Relaxed structures: P63/m PrBr3(11-20) on R-3m TlSbTe2(10-14)

2 cells of PrBr3(11-20) on 3 of TlSbTe2(10-14), with [0001] along [20-2-1]; the film is strained by +4.7% and −2.9% in the plane and −1.8% along its normal. The learned potential PET-MAD placed the film on the substrate, for up to three pairs of terminations. DFT then relaxed up to 6 Å on each side of the interface, with the rest of the substrate held and the rest of the film rigid, and the same atoms of each slab alone.

The interface (60 Br, 20 Pr, 21 Sb, 42 Te and 21 Tl atoms), relaxed in r2SCAN+rVV10:
164
Lattice="0 9.302 0 -13.3457 0 0 0 0 56" pbc="T T F"
Tl -8.901 5.963 7.089
Tl -4.453 5.963 7.089
Tl -0.004 5.963 7.089
Te -11.13 8.529 7.059
Te -6.682 8.529 7.059
Te -2.233 8.529 7.059
Sb -8.899 1.208 7.341
Sb -4.45 1.208 7.341
Sb -0.002 1.208 7.341
Te -11.131 3.542 7.306
Te -6.682 3.542 7.306
Te -2.234 3.542 7.306
Te -8.904 1.358 10.193
Te -4.455 1.358 10.193
Te -0.007 1.358 10.193
Sb -11.129 3.582 10.223
Sb -6.681 3.582 10.223
Sb -2.232 3.582 10.223
Tl -11.124 8.142 10.343
Tl -6.676 8.142 10.343
Tl -2.227 8.142 10.343
Te -8.902 5.654 10.418
Te -4.454 5.654 10.418
Te -0.005 5.654 10.418
Te -11.121 3.304 13.45
Te -6.673 3.304 13.45
Te -2.224 3.304 13.45
Tl -8.897 0.792 13.573
Tl -4.449 0.792 13.573
Tl 0 0.792 13.573
Sb -8.897 5.443 13.573
Sb -4.449 5.443 13.573
Sb 0 5.443 13.573
Te -11.121 7.583 13.697
Te -6.673 7.583 13.697
Te -2.224 7.583 13.697
Te -8.897 5.431 16.662
Te -4.449 5.431 16.662
Te 0 5.431 16.662
Tl -11.121 2.92 16.785
Tl -6.673 2.92 16.785
Tl -2.224 2.92 16.785
Sb -11.121 7.571 16.785
Sb -6.673 7.571 16.785
Sb -2.224 7.571 16.785
Te -8.897 0.408 16.908
Te -4.449 0.408 16.908
Te 0 0.408 16.908
Te -11.121 7.558 19.874
Te -6.673 7.558 19.874
Te -2.224 7.558 19.874
Sb -8.897 0.396 19.997
Sb -4.449 0.396 19.997
Sb 0 0.396 19.997
Tl -8.897 5.047 19.997
Tl -4.449 5.047 19.997
Tl 0 5.047 19.997
Te -11.121 2.536 20.12
Te -6.673 2.536 20.12
Te -2.224 2.536 20.12
Te -13.341 0.192 23.105
Te -8.886 0.191 23.165
Te -4.436 0.191 23.154
Tl -6.659 6.997 23.245
Tl -2.213 6.982 23.186
Sb -11.101 2.268 23.329
Sb -6.657 2.26 23.348
Sb -2.215 2.26 23.308
Te -13.318 4.473 23.338
Tl -11.105 7.002 23.308
Te -8.891 4.475 23.376
Te -4.439 4.465 23.363
Te -2.208 2.325 26.212
Sb -13.289 4.576 26.18
Sb -8.842 4.58 26.23
Sb -4.353 4.58 26.204
Te -11.115 2.362 26.279
Te -6.647 2.353 26.268
Te -2.206 6.651 26.347
Te -6.643 6.618 26.425
Tl -13.294 9.128 26.395
Tl -4.395 9.143 26.539
Te -11.114 6.603 26.553
Tl -8.867 9.148 26.579
Br -1.902 4.342 29.327
Br -1.915 9.091 29.299
Br -4.749 2.053 29.889
Br -4.737 6.706 29.901
Br -8.155 2.027 30.148
Br -8.168 6.709 30.215
Pr -6.486 4.378 31.217
Pr -2.03 6.703 31.232
Pr -6.479 9.02 31.243
Pr -2.041 2.06 31.275
Br -0.021 4.38 32.072
Br -0.026 9.027 32.058
Br -3.699 4.387 32.483
Br -3.691 9.02 32.484
Br -8.903 4.365 33.014
Br -8.902 9.032 33.024
Br -6.191 2.052 33.282
Br -6.19 6.693 33.297
Br -11.437 2.049 33.895
Br -11.43 6.703 33.895
Br -1.673 2.051 34.295
Br -1.666 6.703 34.274
Pr -8.631 2.049 35.114
Pr -13.103 4.375 35.109
Pr -8.631 6.7 35.114
Pr -13.103 9.026 35.109
Br -6.728 4.366 35.936
Br -6.728 9.017 35.936
Br -10.293 4.379 36.345
Br -10.293 9.03 36.345
Br -2.218 4.381 36.946
Br -2.218 9.032 36.946
Br -12.842 2.043 37.173
Br -12.842 6.694 37.173
Br -4.768 2.048 37.77
Br -4.768 6.699 37.77
Br -8.335 2.06 38.183
Br -8.335 6.711 38.183
Pr -1.958 2.049 39.01
Pr -6.43 4.375 39.005
Pr -1.958 6.7 39.01
Pr -6.43 9.026 39.005
Br -0.055 4.366 39.832
Br -0.055 9.017 39.832
Br -3.62 4.379 40.241
Br -3.62 9.03 40.241
Br -8.891 4.381 40.842
Br -8.891 9.032 40.842
Br -6.17 2.043 41.069
Br -6.17 6.694 41.069
Br -11.441 2.048 41.666
Br -11.441 6.699 41.666
Br -1.662 2.06 42.079
Br -1.662 6.711 42.079
Pr -8.631 2.049 42.906
Pr -13.103 4.375 42.901
Pr -8.631 6.7 42.906
Pr -13.103 9.026 42.901
Br -6.74 4.371 43.784
Br -6.74 9.022 43.784
Br -10.298 4.373 44.139
Br -10.298 9.024 44.139
Br -2.218 4.376 44.755
Br -2.218 9.027 44.755
Br -12.843 2.047 44.999
Br -12.843 6.699 44.999
Br -4.759 2.046 45.647
Br -4.759 6.697 45.647
Br -8.397 2.045 46.017
Br -8.397 6.696 46.017
Pr -1.916 2.047 46.821
Pr -1.916 6.698 46.821
Pr -6.422 4.372 46.889
Pr -6.422 9.023 46.889
Br -0.215 4.375 47.872
Br -0.215 9.026 47.872
Br -3.639 4.373 48.185
Br -3.639 9.024 48.185
Br -6.527 2.045 48.873
Br -6.527 6.696 48.873

The strained slab of P63/m PrBr3(11-20) alone (60 Br and 20 Pr atoms), relaxed in r2SCAN+rVV10:
80
Lattice="0 9.302 0 -13.3457 0 0 0 0 33.6" pbc="T T F"
Br -1.859 4.369 6.996
Br -1.86 9.02 6.996
Br -4.734 2.045 7.667
Br -4.734 6.695 7.666
Br -8.115 2.048 7.978
Br -8.115 6.699 7.978
Pr -2.001 2.044 8.962
Pr -6.452 4.372 9.039
Pr -2.001 6.695 8.961
Pr -6.453 9.024 9.039
Br -0.013 4.372 9.827
Br -0.013 9.024 9.827
Br -3.648 4.371 10.215
Br -3.649 9.022 10.214
Br -8.885 4.373 10.816
Br -8.885 9.024 10.816
Br -6.161 2.045 11.094
Br -6.161 6.696 11.094
Br -11.427 2.049 11.687
Br -11.427 6.7 11.687
Br -1.651 2.048 12.038
Br -1.651 6.699 12.037
Pr -8.63 2.048 12.908
Pr -13.102 4.374 12.903
Pr -8.63 6.699 12.908
Pr -13.102 9.025 12.903
Br -6.727 4.364 13.731
Br -6.727 9.016 13.731
Br -10.292 4.378 14.14
Br -10.292 9.029 14.14
Br -2.217 4.38 14.74
Br -2.217 9.031 14.74
Br -12.842 2.042 14.968
Br -12.842 6.693 14.968
Br -4.767 2.047 15.565
Br -4.767 6.698 15.565
Br -8.334 2.059 15.977
Br -8.334 6.71 15.977
Pr -1.958 2.048 16.804
Pr -6.429 4.374 16.799
Pr -1.958 6.699 16.804
Pr -6.429 9.025 16.799
Br -0.054 4.364 17.627
Br -0.054 9.016 17.627
Br -3.619 4.378 18.036
Br -3.619 9.029 18.036
Br -8.89 4.38 18.636
Br -8.89 9.031 18.636
Br -6.169 2.042 18.864
Br -6.169 6.693 18.864
Br -11.44 2.047 19.461
Br -11.44 6.698 19.461
Br -1.661 2.059 19.873
Br -1.661 6.71 19.873
Pr -8.63 2.048 20.7
Pr -13.102 4.374 20.695
Pr -8.63 6.699 20.7
Pr -13.102 9.025 20.695
Br -6.739 4.37 21.579
Br -6.739 9.021 21.579
Br -10.298 4.372 21.934
Br -10.298 9.023 21.934
Br -2.217 4.375 22.549
Br -2.217 9.026 22.549
Br -12.842 2.046 22.793
Br -12.842 6.697 22.793
Br -4.759 2.045 23.442
Br -4.759 6.696 23.442
Br -8.396 2.043 23.812
Br -8.396 6.694 23.812
Pr -1.915 2.046 24.616
Pr -1.915 6.697 24.616
Pr -6.421 4.371 24.683
Pr -6.421 9.022 24.683
Br -0.215 4.374 25.667
Br -0.215 9.025 25.667
Br -3.638 4.372 25.98
Br -3.638 9.023 25.98
Br -6.526 2.044 26.668
Br -6.526 6.695 26.668
